Relaxed surfaces of MgPdAl6 (P4/mmm)

Miller indices refer to the conventional cell with roughly a = 4.2 Å, c = 8.5 Å. A slab's termination, or an adsorbate's site, needn't be the most stable one. Unless it was free, the lattice is the bulk crystal's, which may come from another functional.

A (001) slab (12 Al, 2 Mg and 2 Pd atoms), relaxed in r2SCAN with the first 8 atoms held:
16
Lattice="4.0295 0 0 0 4.0295 0 0 0 31.3574" pbc="T T F"
Pd 0 0 11.735
Al 2.015 0 13.29
Al 0 2.015 13.29
Al 2.015 2.015 15.047
Mg 0 0 16.311
Al 2.015 2.015 17.575
Al 2.015 0 19.332
Al 0 2.015 19.332
Mg 0 0 7.828
Al 2.015 2.015 8.265
Al 2.015 0 10.181
Al 0 2.015 10.181
Pd 0 0 20.881
Al 2.015 0 22.419
Al 0 2.015 22.419
Al 2.015 2.015 24.16
